Relaxed structures from a DFT study of an O vacancy near the interface of nitrided SiO2 on the polar faces of 4H-SiC

They can include metastable forms and reference structures, such as a clean host or a free molecule. Learned potentials proposed many of the starting structures, and made any amorphous part.

A periodic cell (C83H3N13O61Si122, charge +1, net moment 1 μB), relaxed in HSE06:
282
Lattice="11.0972 0 0 -0.4268 11.089 0 -0.4669 -0.38 26.8402" pbc="T T T"
C 7.986 0.706 0.565
C 2.027 2.073 0.744
C 3.285 7.294 0.709
C 0.204 7.95 0.697
C 10.12 2.943 0.811
C 6.334 6.524 0.763
N 5.004 1.383 0.946
C 1.208 5.065 0.882
N 8.371 8.792 0.907
N 5.403 9.57 0.889
N 10.542 10.976 0.916
N 7.094 3.612 0.983
N 4.191 4.29 0.993
N 9.246 5.829 1.025
N 2.449 10.255 0.962
Si 9.732 1.136 1.336
Si 5.023 7.858 1.312
Si 10.044 9.291 1.32
Si 7.099 10.003 1.286
Si 1.577 0.328 1.385
Si 6.674 1.911 1.38
Si 3.76 2.597 1.395
Si 2.941 5.521 1.449
Si 8.044 7.081 1.425
Si 1.99 8.555 1.353
Si 4.137 10.762 1.392
Si 0.76 3.341 1.45
Si 8.771 4.144 1.457
Si 5.839 4.784 1.454
Si -0.164 6.256 1.49
C 9.681 1.137 3.229
C 4.991 7.777 3.217
C 1.991 8.5 3.243
C 10.125 9.242 3.224
C 7.127 10.034 3.202
C 1.577 0.383 3.267
C 6.71 1.86 3.259
C 3.712 2.596 3.279
C 0.741 3.338 3.309
C 8.829 4.092 3.316
C 5.855 4.833 3.315
C 2.88 5.568 3.31
C -0.122 6.292 3.335
C 7.976 7.061 3.293
C 4.141 10.737 3.269
Si 6.275 0.144 3.897
Si 3.286 0.873 3.91
Si 0.299 1.608 3.902
Si 8.406 2.357 3.907
Si 5.426 3.095 3.916
Si 2.452 3.833 3.929
Si 10.545 4.566 3.939
Si 7.555 5.333 3.937
Si 4.582 6.066 3.921
Si 1.589 6.791 3.924
Si 9.687 7.542 3.921
Si 6.697 8.301 3.878
Si 3.708 9.009 3.881
Si 0.721 9.741 3.889
Si 8.837 10.489 3.862
C 6.276 0.14 5.791
C 3.29 0.875 5.798
C 0.3 1.609 5.787
C 8.412 2.353 5.793
C 5.433 3.096 5.798
C 2.447 3.836 5.807
C 10.548 4.571 5.813
C 7.557 5.327 5.812
C 4.58 6.065 5.803
C 1.587 6.793 5.808
C 9.687 7.54 5.802
C 6.694 8.285 5.78
C 3.71 9.006 5.783
C 0.727 9.738 5.781
C 8.836 10.482 5.762
Si 1.581 0.372 6.405
Si 9.689 1.111 6.401
Si 6.707 1.862 6.424
Si 3.728 2.602 6.418
Si 0.735 3.337 6.416
Si 8.832 4.087 6.414
Si 5.852 4.826 6.429
Si 2.876 5.565 6.423
Si -0.129 6.307 6.418
Si 7.978 7.053 6.426
Si 4.994 7.786 6.425
Si 2.007 8.515 6.43
Si 10.117 9.26 6.418
Si 7.128 10.001 6.414
Si 4.141 10.731 6.42
C 1.585 0.365 8.283
C 9.69 1.105 8.277
C 6.707 1.864 8.31
C 3.735 2.605 8.294
C 0.737 3.338 8.295
C 8.828 4.091 8.283
C 5.849 4.823 8.315
C 2.88 5.564 8.298
C -0.132 6.311 8.291
C 7.982 7.047 8.316
C 4.993 7.779 8.314
C 2.007 8.513 8.325
C 10.12 9.262 8.309
C 7.128 9.996 8.305
C 4.14 10.728 8.314
Si -0.115 -0.104 8.936
Si 7.988 0.631 8.935
Si 4.998 1.367 8.94
Si 2.036 2.079 8.887
Si 10.093 2.839 8.866
Si 7.132 3.595 8.937
Si 1.165 5.098 8.891
Si 9.269 5.807 8.934
Si 6.273 6.548 8.946
Si 8.413 8.774 8.941
Si 5.421 9.496 8.948
Si 4.145 4.329 8.95
Si 3.289 7.281 8.958
Si 0.293 8.024 8.953
Si 2.431 10.237 8.956
C 2.048 2.067 10.747
C 10.087 2.836 10.714
C -0.107 -0.096 10.84
C 7.99 0.634 10.83
C 4.994 1.367 10.834
C 7.14 3.599 10.83
C 1.168 5.109 10.751
C 9.274 5.802 10.834
C 6.278 6.546 10.84
C 8.417 8.78 10.833
C 5.416 9.485 10.847
C 4.149 4.329 10.857
C 3.282 7.271 10.864
C 0.281 8.018 10.861
C 2.425 10.229 10.866
Si 0.734 3.335 11.139
Si 9.711 1.145 11.433
Si 6.702 1.874 11.436
Si 8.868 4.065 11.434
Si 7.993 7.049 11.434
Si 1.592 0.396 11.501
Si 3.706 2.6 11.459
Si 5.868 4.823 11.476
Si 2.847 5.541 11.489
Si -0.119 6.277 11.486
Si 4.988 7.752 11.491
Si 1.987 8.495 11.484
Si 10.12 9.281 11.473
Si 7.122 10.001 11.45
Si 4.142 10.727 11.459
C 0.738 3.328 12.863
C 9.73 1.172 13.332
C 6.687 1.884 13.306
C 8.002 7.06 13.3
C 7.113 10.01 13.337
C 3.689 2.611 13.368
C 8.907 4.052 13.353
C 5.91 4.831 13.392
C 2.829 5.5 13.428
C -0.126 6.251 13.441
C 4.972 7.721 13.413
C 1.971 8.483 13.372
C 10.115 9.312 13.385
C 4.139 10.712 13.35
C 1.594 0.417 13.49
Si 6.258 0.16 13.934
Si 0.362 1.84 13.887
Si 8.411 2.36 13.915
Si 2.213 3.735 13.879
Si -0.37 4.381 13.889
Si 7.669 5.332 13.919
Si 3.688 8.981 13.923
Si 8.807 10.555 13.937
Si 3.336 0.888 14.001
Si 5.423 3.126 13.977
Si 9.681 7.582 13.951
Si 6.703 8.265 13.964
Si 4.556 5.961 14.05
Si 1.569 6.73 14.074
Si 0.722 9.744 14.061
C 0.738 3.299 15.177
H 6.718 8.262 15.445
O 7.966 5.457 15.535
O 3.495 8.937 15.549
O 3.644 0.967 15.628
O 8.392 2.196 15.558
O 8.557 10.74 15.576
N 6.306 0.41 15.683
N 5.375 3.098 15.742
O 4.562 5.675 15.697
N 9.514 7.776 15.671
N 0.745 9.426 15.811
N 1.635 6.794 15.858
Si 7.927 0.758 16.165
Si 5.062 1.463 16.276
H 0.719 3.271 16.265
Si 2.137 8.434 16.271
Si 9.002 6.318 16.425
Si 5.022 4.486 16.716
O 10.368 5.441 16.705
Si -0.602 8.769 16.688
Si 0.619 6.256 17.169
O 6.151 5.132 17.702
O 0.034 7.678 17.724
O 7.927 0.872 17.756
O 3.943 3.934 17.843
O 8.241 6.753 17.762
O 2.583 8.43 17.807
O 9.812 9.698 17.83
O 4.927 1.516 17.901
Si 6.9 6.297 18.513
O 1.168 5.655 18.603
Si 4.019 2.584 18.738
O 5.968 7.607 18.72
O 0.273 0.68 18.857
O 2.538 1.987 18.951
Si 7.625 0.311 19.213
Si 10.024 10.476 19.214
Si 2.454 8.848 19.337
O 6.024 10.292 19.269
O 2.053 10.414 19.377
Si 1.737 0.75 19.553
Si 5.519 8.798 19.711
O 8.563 10.788 19.766
O 7.467 5.71 19.916
Si 0.7 6.367 20.016
O 3.936 8.762 19.969
O 7.423 1.65 20.141
O 10.156 6.172 20.125
O 1.416 7.842 20.085
O 4.651 2.772 20.22
O -0.393 9.865 20.6
Si 8.827 5.498 20.757
O 8.952 3.831 20.914
O 6.208 8.464 21.129
O 1.465 0.907 21.16
Si 7.854 2.716 21.238
O 1.196 5.664 21.394
Si 5.082 2.559 21.752
Si 0.203 10.77 21.818
O 6.545 3.303 21.944
O 7.554 10.468 22.148
O 5.41 1.029 22.171
O 8.566 6.089 22.219
Si 6.578 9.195 22.49
O 10.471 0.311 22.663
O 3.977 3.097 22.763
O 1.142 9.986 22.864
Si 1.288 5.779 23
Si 8.948 0.244 23.054
O 5.314 9.788 23.275
O 7.409 8.186 23.384
O 1.838 4.366 23.527
Si 7.746 6.617 23.489
O 2.328 6.92 23.457
Si 5.263 0.209 23.562
O 6.396 5.751 23.671
O -0.1 6.103 23.749
O 3.706 0.194 23.891
Si 3.183 3.67 24.046
Si 1.992 10.373 24.201
O 8.624 -0.034 24.597
O 4.569 7.34 24.667
O 6.164 0.845 24.767
O 4.209 4.696 24.75
Si 5.286 5.894 24.833
O 8.648 6.564 24.8
Si 2.972 7.525 24.801
O 2.51 9.049 24.926
O 2.656 2.549 25.08
Si 10.126 6.055 25.116
O 1.496 0.162 25.171
O -0.035 2.196 25.226
O 8.315 2.321 25.29
O 9.944 4.476 25.471
Si 7.597 0.856 25.557
Si 1.433 1.685 25.722
Si 9.742 2.918 25.846
O 2.552 6.711 26.141
O -0.294 7.144 26.14
O 6.097 5.901 26.216
H 0.784 4.692 26.633

A periodic cell (C83H3N13O61Si122), relaxed in HSE06:
282
Lattice="11.0972 0 0 -0.4268 11.089 0 -0.4669 -0.38 26.8402" pbc="T T T"
C 7.993 0.72 0.521
C 2.031 2.08 0.742
C 3.284 7.295 0.705
C 0.206 7.956 0.686
C 10.13 2.952 0.814
C 6.339 6.529 0.755
N 5.005 1.387 0.946
C 1.215 5.07 0.887
N 8.375 8.797 0.901
N 5.404 9.577 0.883
N 10.545 10.98 0.912
N 7.096 3.619 0.987
N 4.194 4.295 0.995
N 9.248 5.833 1.027
N 2.452 10.259 0.963
Si 9.729 1.144 1.311
Si 5.026 7.863 1.295
Si 1.992 8.559 1.346
Si 10.047 9.297 1.308
Si 7.104 10.02 1.257
Si 1.578 0.335 1.374
Si 6.683 1.912 1.357
Si 3.762 2.601 1.388
Si 0.765 3.345 1.448
Si 8.774 4.147 1.45
Si 5.843 4.789 1.449
Si 2.946 5.525 1.448
Si 8.047 7.087 1.416
Si 4.139 10.768 1.383
Si -0.161 6.26 1.48
C 9.683 1.141 3.217
C 6.713 1.863 3.248
C 4.993 7.78 3.208
C 1.992 8.504 3.24
C 10.127 9.246 3.218
C 7.13 10.04 3.188
C 1.578 0.386 3.261
C 3.715 2.599 3.277
C 0.745 3.342 3.31
C 8.832 4.096 3.313
C 5.858 4.837 3.313
C 2.883 5.571 3.312
C -0.12 6.296 3.33
C 7.978 7.066 3.289
C 4.143 10.74 3.265
Si 8.838 10.494 3.849
Si 6.278 0.148 3.885
Si 3.287 0.876 3.903
Si 0.298 1.611 3.892
Si 8.408 2.359 3.896
Si 5.43 3.096 3.906
Si 2.454 3.836 3.926
Si 10.547 4.569 3.933
Si 7.557 5.337 3.931
Si 4.585 6.071 3.916
Si 1.591 6.794 3.919
Si 9.689 7.546 3.913
Si 6.698 8.307 3.865
Si 3.71 9.012 3.873
Si 0.722 9.745 3.881
C 6.277 0.142 5.785
C 3.29 0.876 5.794
C 0.3 1.61 5.782
C 8.413 2.354 5.787
C 5.435 3.097 5.793
C 2.448 3.837 5.806
C 10.549 4.573 5.809
C 7.558 5.329 5.809
C 4.581 6.067 5.8
C 1.588 6.795 5.805
C 9.688 7.542 5.797
C 6.695 8.288 5.772
C 3.711 9.007 5.778
C 0.727 9.739 5.777
C 8.836 10.483 5.755
Si 1.581 0.373 6.4
Si 9.69 1.112 6.395
Si 6.708 1.863 6.418
Si 3.729 2.603 6.413
Si 0.736 3.338 6.411
Si 8.833 4.087 6.408
Si 5.853 4.827 6.424
Si 2.877 5.567 6.418
Si -0.128 6.308 6.413
Si 7.978 7.055 6.42
Si 4.995 7.788 6.42
Si 2.008 8.517 6.425
Si 10.117 9.262 6.412
Si 7.129 10.002 6.407
Si 4.142 10.732 6.414
C 1.584 0.365 8.279
C 9.69 1.104 8.273
C 6.707 1.863 8.306
C 3.735 2.604 8.29
C 0.737 3.337 8.291
C 8.827 4.09 8.279
C 5.849 4.822 8.311
C 2.879 5.563 8.295
C -0.133 6.311 8.288
C 7.981 7.046 8.311
C 4.994 7.779 8.31
C 2.006 8.512 8.321
C 10.12 9.262 8.305
C 7.128 9.996 8.3
C 4.14 10.728 8.31
Si -0.116 -0.105 8.934
Si 7.987 0.629 8.932
Si 4.998 1.366 8.937
Si 2.036 2.078 8.885
Si 10.092 2.838 8.864
Si 7.132 3.593 8.935
Si 4.145 4.327 8.947
Si 1.165 5.097 8.888
Si 9.268 5.805 8.931
Si 6.273 6.547 8.943
Si 8.413 8.773 8.938
Si 5.421 9.496 8.945
Si 3.289 7.28 8.955
Si 0.292 8.023 8.95
Si 2.43 10.236 8.953
C 2.046 2.064 10.744
C 10.085 2.833 10.711
C 1.166 5.107 10.748
C -0.108 -0.099 10.838
C 7.989 0.632 10.827
C 4.993 1.364 10.831
C 7.139 3.596 10.828
C 9.272 5.799 10.832
C 6.276 6.543 10.837
C 8.415 8.778 10.83
C 5.414 9.482 10.844
C 4.148 4.326 10.854
C 3.281 7.268 10.86
C 0.279 8.016 10.858
C 2.423 10.227 10.862
Si 0.733 3.332 11.138
Si 9.709 1.142 11.434
Si 6.701 1.871 11.436
Si 8.866 4.061 11.436
Si 7.991 7.046 11.433
Si 7.12 9.998 11.45
Si 1.591 0.392 11.501
Si 3.705 2.597 11.458
Si 5.866 4.82 11.477
Si 2.846 5.538 11.487
Si -0.121 6.274 11.486
Si 4.987 7.748 11.491
Si 1.985 8.492 11.482
Si 10.118 9.278 11.475
Si 4.14 10.724 11.458
C 0.734 3.324 12.861
C 9.727 1.167 13.333
C 6.684 1.88 13.303
C 7.999 7.055 13.296
C 7.11 10.005 13.334
C 4.135 10.707 13.347
C 3.687 2.607 13.366
C 8.904 4.045 13.354
C 5.907 4.826 13.391
C 2.826 5.495 13.423
C -0.129 6.247 13.438
C 4.969 7.715 13.412
C 1.968 8.478 13.366
C 10.111 9.308 13.385
C 1.592 0.411 13.489
Si 6.254 0.157 13.936
Si 0.359 1.835 13.886
Si 8.406 2.352 13.924
Si 2.211 3.729 13.877
Si -0.372 4.376 13.892
Si 7.667 5.328 13.921
Si 3.684 8.976 13.923
Si 8.802 10.551 13.944
Si 3.335 0.884 14.003
Si 5.421 3.121 13.983
Si 9.676 7.577 13.956
Si 6.7 8.26 13.963
Si 4.553 5.953 14.056
Si 1.567 6.725 14.074
Si 0.719 9.735 14.062
C 0.737 3.292 15.174
H 6.714 8.257 15.443
O 7.963 5.456 15.532
O 3.489 8.93 15.546
O 3.641 0.964 15.628
O 8.384 2.182 15.562
O 8.545 10.735 15.578
N 6.297 0.403 15.675
N 5.372 3.093 15.742
O 4.555 5.66 15.696
N 9.503 7.769 15.671
N 0.742 9.41 15.804
N 1.636 6.783 15.851
Si 7.912 0.748 16.188
Si 5.06 1.458 16.286
H 0.722 3.263 16.262
Si 2.134 8.422 16.276
Si 9 6.308 16.433
Si 5.028 4.479 16.73
O 10.373 5.428 16.675
Si -0.606 8.758 16.691
Si 0.619 6.239 17.165
O 6.163 5.135 17.688
O 0.025 7.656 17.714
O 7.874 0.857 17.767
O 8.258 6.727 17.778
O 2.572 8.409 17.806
O 9.819 9.696 17.819
O 4.942 1.509 17.905
O 3.96 3.919 17.858
O 1.172 5.628 18.586
Si 6.936 6.245 18.56
O 0.333 0.657 18.823
Si 4.056 2.577 18.775
O 6.024 7.559 18.812
O 2.583 1.961 18.981
Si 10.047 10.486 19.202
Si 7.613 0.333 19.264
Si 2.458 8.811 19.349
O 6.056 10.25 19.305
O 2.09 10.383 19.391
Si 1.773 0.72 19.571
O 9.025 -0.248 19.732
Si 5.542 8.768 19.773
O 7.515 5.574 19.908
Si 0.697 6.312 20.02
O 3.944 8.699 19.957
O 10.173 6.037 20.144
O 1.403 7.799 20.07
O 7.402 1.654 20.173
O 4.694 2.789 20.242
O -0.379 9.863 20.578
Si 8.845 5.339 20.802
O 8.98 3.717 21.059
O 1.479 0.885 21.164
O 6.149 8.452 21.225
O 1.246 5.633 21.39
Si 7.973 2.483 21.476
Si 0.567 -0.296 21.825
Si 5.153 2.545 21.773
O 6.611 3.206 22.042
O 7.551 10.488 22.053
O 5.365 0.981 22.165
O 8.569 6.068 22.208
Si 6.642 9.248 22.522
O 10.413 0.371 22.583
Si 8.825 0.566 22.797
O 4.018 3.091 22.771
O 1.073 9.995 22.881
Si 1.32 5.759 22.993
O 7.489 8.214 23.383
O 5.407 9.817 23.391
O 1.858 4.349 23.535
Si 7.764 6.637 23.464
O 2.369 6.893 23.451
Si 5.254 0.214 23.587
O 6.387 5.809 23.657
O -0.067 6.111 23.739
O 3.692 0.137 23.895
Si 3.217 3.662 24.04
Si 1.952 10.358 24.196
O 8.533 0.182 24.385
O 4.562 7.361 24.73
O 6.077 0.954 24.801
O 4.219 4.711 24.753
Si 5.293 5.914 24.829
O 8.658 6.537 24.787
Si 2.96 7.519 24.808
O 2.44 9.022 24.932
O 2.675 2.547 25.086
Si 10.145 6.069 25.095
O 1.495 0.165 25.193
O -0.034 2.21 25.234
O 8.277 2.436 25.344
Si 7.577 0.938 25.466
O 9.999 4.5 25.494
Si 1.437 1.694 25.712
Si 9.746 2.945 25.845
O 2.531 6.696 26.146
O -0.292 7.162 26.131
O 6.114 5.895 26.214
H 0.792 4.694 26.639
